Relaxed structures from a DFT study of a single Mo adatom on Mo(110) with Pt in a quarter of its top layer

They can include metastable forms and reference structures, such as a clean host or a free molecule. Learned potentials proposed many of the starting structures, and made any amorphous part.

A clean slab (Mo60Pt4), relaxed in r2SCAN+rVV10 with the first 32 atoms held:
64
Lattice="10.8887 0 0 -3.6296 10.266 0 0 0 22.2" pbc="T T F"
Mo 0 0 2
Mo 2.722 0 2
Mo 5.444 0 2
Mo 8.166 0 2
Mo -0.907 2.567 2
Mo 1.815 2.567 2
Mo 4.537 2.567 2
Mo 7.259 2.567 2
Mo -1.815 5.133 2
Mo 0.907 5.133 2
Mo 3.63 5.133 2
Mo 6.352 5.133 2
Mo -2.722 7.699 2
Mo 0 7.699 2
Mo 2.722 7.699 2
Mo 5.444 7.699 2
Mo 0.907 1.283 4.223
Mo 3.63 1.283 4.223
Mo 6.352 1.283 4.223
Mo 9.074 1.283 4.223
Mo 0 3.85 4.223
Mo 2.722 3.85 4.223
Mo 5.444 3.85 4.223
Mo 8.166 3.85 4.223
Mo -0.907 6.416 4.223
Mo 1.815 6.416 4.223
Mo 4.537 6.416 4.223
Mo 7.259 6.416 4.223
Mo -1.815 8.983 4.223
Mo 0.907 8.983 4.223
Mo 3.63 8.983 4.223
Mo 6.352 8.983 4.223
Mo 1.84 2.603 6.414
Mo 7.285 2.603 6.414
Mo 3.604 5.097 6.414
Mo 9.049 5.097 6.414
Mo 0.026 7.735 6.414
Mo 5.47 7.735 6.414
Mo 1.789 10.23 6.414
Mo 7.234 10.23 6.414
Mo 2.676 0.032 6.5
Mo 8.121 0.032 6.5
Mo -0.862 2.534 6.5
Mo 4.583 2.534 6.5
Mo 0.862 5.165 6.5
Mo 6.306 5.165 6.5
Mo -2.676 7.667 6.5
Mo 2.768 7.667 6.5
Mo 2.722 3.85 8.524
Mo 8.166 3.85 8.524
Mo 0.907 8.983 8.524
Mo 6.352 8.983 8.524
Pt 0.907 1.283 8.589
Mo 3.63 1.283 8.601
Pt 6.352 1.283 8.589
Mo 9.074 1.283 8.601
Mo 0 3.85 8.601
Mo 5.444 3.85 8.601
Pt -0.907 6.416 8.589
Mo 1.815 6.416 8.601
Pt 4.537 6.416 8.589
Mo 7.259 6.416 8.601
Mo -1.815 8.983 8.601
Mo 3.63 8.983 8.601

A clean slab (Mo60Pt4), relaxed in PBEsol with the first 32 atoms held:
64
Lattice="10.8412 0 0 -3.6138 10.2212 0 0 0 22.1032" pbc="T T F"
Mo 0 0 1.991
Mo 2.71 0 1.991
Mo 5.421 0 1.991
Mo 8.131 0 1.991
Mo -0.903 2.555 1.991
Mo 1.807 2.555 1.991
Mo 4.517 2.555 1.991
Mo 7.228 2.555 1.991
Mo -1.807 5.111 1.991
Mo 0.903 5.111 1.991
Mo 3.614 5.111 1.991
Mo 6.324 5.111 1.991
Mo -2.71 7.666 1.991
Mo 0 7.666 1.991
Mo 2.71 7.666 1.991
Mo 5.421 7.666 1.991
Mo 0.903 1.278 4.204
Mo 3.614 1.278 4.204
Mo 6.324 1.278 4.204
Mo 9.034 1.278 4.204
Mo 0 3.833 4.204
Mo 2.71 3.833 4.204
Mo 5.421 3.833 4.204
Mo 8.131 3.833 4.204
Mo -0.903 6.388 4.204
Mo 1.807 6.388 4.204
Mo 4.517 6.388 4.204
Mo 7.228 6.388 4.204
Mo -1.807 8.944 4.204
Mo 0.903 8.944 4.204
Mo 3.614 8.944 4.204
Mo 6.324 8.944 4.204
Mo 1.831 2.589 6.384
Mo 7.252 2.589 6.384
Mo 3.59 5.077 6.384
Mo 9.01 5.077 6.384
Mo 0.024 7.7 6.384
Mo 5.445 7.7 6.384
Mo 1.783 10.187 6.384
Mo 7.203 10.187 6.384
Mo 2.667 0.03 6.465
Mo 8.088 0.03 6.465
Mo -0.861 2.525 6.465
Mo 4.56 2.525 6.465
Mo 0.86 5.141 6.465
Mo 6.281 5.141 6.465
Mo -2.667 7.636 6.465
Mo 2.753 7.636 6.465
Mo 2.71 3.833 8.487
Mo 8.131 3.833 8.487
Mo 0.903 8.944 8.487
Mo 6.324 8.944 8.487
Pt 0.903 1.278 8.555
Mo 3.614 1.278 8.553
Pt 6.324 1.278 8.555
Mo 9.034 1.278 8.553
Mo 0 3.833 8.553
Mo 5.421 3.833 8.553
Pt -0.903 6.388 8.555
Mo 1.807 6.388 8.553
Pt 4.517 6.388 8.555
Mo 7.228 6.388 8.553
Mo -1.807 8.944 8.553
Mo 3.614 8.944 8.553

A clean slab (Mo60Pt4), relaxed in RPBE with the first 32 atoms held:
64
Lattice="10.9981 0 0 -3.666 10.3691 0 0 0 22.4231" pbc="T T F"
Mo 0 0 2.02
Mo 2.749 0 2.02
Mo 5.499 0 2.02
Mo 8.249 0 2.02
Mo -0.916 2.592 2.02
Mo 1.833 2.592 2.02
Mo 4.583 2.592 2.02
Mo 7.332 2.592 2.02
Mo -1.833 5.185 2.02
Mo 0.916 5.185 2.02
Mo 3.666 5.185 2.02
Mo 6.416 5.185 2.02
Mo -2.749 7.777 2.02
Mo 0 7.777 2.02
Mo 2.75 7.777 2.02
Mo 5.499 7.777 2.02
Mo 0.916 1.296 4.265
Mo 3.666 1.296 4.265
Mo 6.416 1.296 4.265
Mo 9.165 1.296 4.265
Mo 0 3.888 4.265
Mo 2.749 3.888 4.265
Mo 5.499 3.888 4.265
Mo 8.249 3.888 4.265
Mo -0.916 6.481 4.265
Mo 1.833 6.481 4.265
Mo 4.582 6.481 4.265
Mo 7.332 6.481 4.265
Mo -1.833 9.073 4.265
Mo 0.916 9.073 4.265
Mo 3.666 9.073 4.265
Mo 6.416 9.073 4.265
Mo 1.856 2.626 6.482
Mo 7.356 2.626 6.482
Mo 3.642 5.151 6.482
Mo 9.142 5.151 6.482
Mo 0.023 7.81 6.482
Mo 5.523 7.81 6.482
Mo 1.809 10.336 6.482
Mo 7.309 10.336 6.482
Mo 2.704 0.032 6.561
Mo 8.204 0.032 6.561
Mo -0.872 2.56 6.561
Mo 4.628 2.56 6.561
Mo 0.871 5.216 6.561
Mo 6.37 5.216 6.561
Mo -2.704 7.745 6.561
Mo 2.795 7.745 6.561
Mo 2.749 3.888 8.608
Mo 8.249 3.888 8.608
Mo 0.916 9.073 8.608
Mo 6.416 9.073 8.608
Pt 0.916 1.296 8.711
Mo 3.666 1.296 8.665
Pt 6.416 1.296 8.711
Mo 9.165 1.296 8.665
Mo 0 3.888 8.665
Mo 5.499 3.888 8.665
Pt -0.916 6.481 8.711
Mo 1.833 6.481 8.665
Pt 4.582 6.481 8.711
Mo 7.332 6.481 8.665
Mo -1.833 9.073 8.665
Mo 3.666 9.073 8.665
